Relaxed surfaces of Sn6SiO8 (F-43m)

Miller indices refer to the conventional cell with roughly a = 10.3 Å. A slab's termination, or an adsorbate's site, needn't be the most stable one. Unless it was free, the lattice is the bulk crystal's, which may come from another functional.

A (110) slab (16 O, 2 Si and 12 Sn atoms), relaxed in r2SCAN with the first 8 atoms held:
30
Lattice="7.3241 0 0 0 10.3578 0 0 0 21.4736" pbc="T T F"
O 3.662 6.815 10.254
O 0 9.284 10.424
Sn 1.766 0 10.672
Sn 5.558 0 10.672
Sn 1.896 5.179 10.802
Sn 5.428 5.179 10.802
O 3.662 4.106 11.05
O 0 1.636 11.219
Sn 1.885 10.021 7.264
Sn 5.439 10.021 7.264
O 0 9.153 7.435
O 3.662 7.069 7.474
O 1.483 1.022 8.855
O 5.841 1.022 8.855
Si 3.662 7.756 8.857
Sn 0 7.752 8.993
O 2.321 8.783 9.025
O 5.004 8.783 9.025
Sn 0 2.46 9.121
O 1.342 3.604 12.449
O 5.983 3.604 12.449
Sn 3.662 7.639 12.353
Sn 3.662 2.573 12.481
Si 0 2.577 12.616
O 2.179 6.201 12.618
O 5.145 6.201 12.618
O 0 1.89 14
O 3.662 3.974 14.038
Sn 1.777 4.842 14.209
Sn 5.547 4.842 14.209

A (110) slab with OH added as an adsorbate (1 H, 17 O, 2 Si and 12 Sn atoms), relaxed in r2SCAN with the first 17 atoms held:
32
Lattice="7.3241 0 0 0 10.3578 0 0 0 21.4736" pbc="T T F"
Sn 1.885 10.021 6.014
Sn 5.439 10.021 6.014
O 3.662 7.069 6.224
O 0 9.153 6.185
O 1.483 1.022 7.605
O 5.841 1.022 7.605
Si 3.662 7.756 7.607
Sn 0 7.752 7.743
O 2.321 8.783 7.775
O 5.004 8.783 7.775
Sn 0 2.46 7.871
O 3.662 6.815 9.004
O 0 9.284 9.174
Sn 1.766 0 9.422
Sn 5.558 0 9.422
Sn 1.896 5.179 9.552
Sn 5.428 5.179 9.552
O 0.08 1.752 9.845
O 3.654 4.104 9.796
O 5.907 3.574 11.055
O 1.218 3.766 11.22
Sn 3.631 7.709 11.164
Si 7.295 2.647 11.288
Sn 3.936 2.713 11.349
O 2.111 6.312 11.273
O 5.195 6.33 11.259
O 7.235 1.749 12.543
O 3.667 4.206 12.775
Sn 1.742 5.041 12.938
Sn 5.29 5.466 13.178
O 3.759 7.018 13.359
H 3.823 7.659 14.073

A (110) slab (16 O, 2 Si and 12 Sn atoms), relaxed in r2SCAN with the first 17 atoms held:
30
Lattice="7.3241 0 0 0 10.3578 0 0 0 21.4736" pbc="T T F"
Sn 1.885 10.021 6.014
Sn 5.439 10.021 6.014
O 3.662 7.069 6.224
O 0 9.153 6.185
O 1.483 1.022 7.605
O 5.841 1.022 7.605
Si 3.662 7.756 7.607
Sn 0 7.752 7.743
O 2.321 8.783 7.775
O 5.004 8.783 7.775
Sn 0 2.46 7.871
O 3.662 6.815 9.004
O 0 9.284 9.174
Sn 1.766 0 9.422
Sn 5.558 0 9.422
Sn 1.896 5.179 9.552
Sn 5.428 5.179 9.552
O 3.662 4.085 9.775
O 7.32 1.755 9.886
Sn 3.664 7.661 11.087
O 1.316 3.643 11.242
O 5.965 3.616 11.243
Sn 3.697 2.591 11.255
Si 7.319 2.588 11.348
O 2.187 6.223 11.36
O 5.143 6.221 11.362
O 7.315 1.749 12.641
O 3.66 4.021 12.792
Sn 1.78 4.895 12.961
Sn 5.536 4.897 12.969

A (110) slab with OH added as an adsorbate (1 H, 17 O, 2 Si and 12 Sn atoms, net moment 1 μB), relaxed in HSE06+D4 with the first 17 atoms held:
32
Lattice="7.3241 0 0 0 10.3578 0 0 0 21.4736" pbc="T T F"
Sn 1.885 10.021 6.014
Sn 5.439 10.021 6.014
O 3.662 7.069 6.224
O 0 9.153 6.185
O 1.483 1.022 7.605
O 5.841 1.022 7.605
Si 3.662 7.756 7.607
Sn 0 7.752 7.743
O 2.321 8.783 7.775
O 5.004 8.783 7.775
Sn 0 2.46 7.871
O 3.662 6.815 9.004
O 0 9.284 9.174
Sn 1.766 0 9.422
Sn 5.558 0 9.422
Sn 1.896 5.179 9.552
Sn 5.428 5.179 9.552
O 3.704 4.112 9.705
O 0.169 1.731 9.832
O 6.022 3.641 10.807
Si 0.01 2.669 11.224
O 1.324 3.689 11.246
O 5.298 6.331 11.204
Sn 3.673 7.712 11.19
Sn 4.048 2.676 11.299
O 2.204 6.245 11.292
O 6.947 1.882 12.493
O 3.846 4.185 12.711
Sn 1.902 4.978 12.954
Sn 5.45 5.447 13.156
O 3.881 6.917 13.396
H 3.943 7.548 14.117

A (110) slab (16 O, 2 Si and 12 Sn atoms), relaxed in HSE06+D4 with the first 17 atoms held:
30
Lattice="7.3241 0 0 0 10.3578 0 0 0 21.4736" pbc="T T F"
Sn 1.885 10.021 6.014
Sn 5.439 10.021 6.014
O 3.662 7.069 6.224
O 0 9.153 6.185
O 1.483 1.022 7.605
O 5.841 1.022 7.605
Si 3.662 7.756 7.607
Sn 0 7.752 7.743
O 2.321 8.783 7.775
O 5.004 8.783 7.775
Sn 0 2.46 7.871
O 3.662 6.815 9.004
O 0 9.284 9.174
Sn 1.766 0 9.422
Sn 5.558 0 9.422
Sn 1.896 5.179 9.552
Sn 5.428 5.179 9.552
O 3.662 4.088 9.755
O 0 1.75 9.881
Sn 3.662 7.653 11.074
Sn 3.662 2.585 11.211
O 1.338 3.629 11.215
O 5.986 3.629 11.215
Si 0 2.595 11.328
O 2.189 6.215 11.356
O 5.135 6.215 11.356
O 0 1.785 12.636
O 3.662 3.992 12.761
Sn 1.79 4.873 12.943
Sn 5.534 4.873 12.943
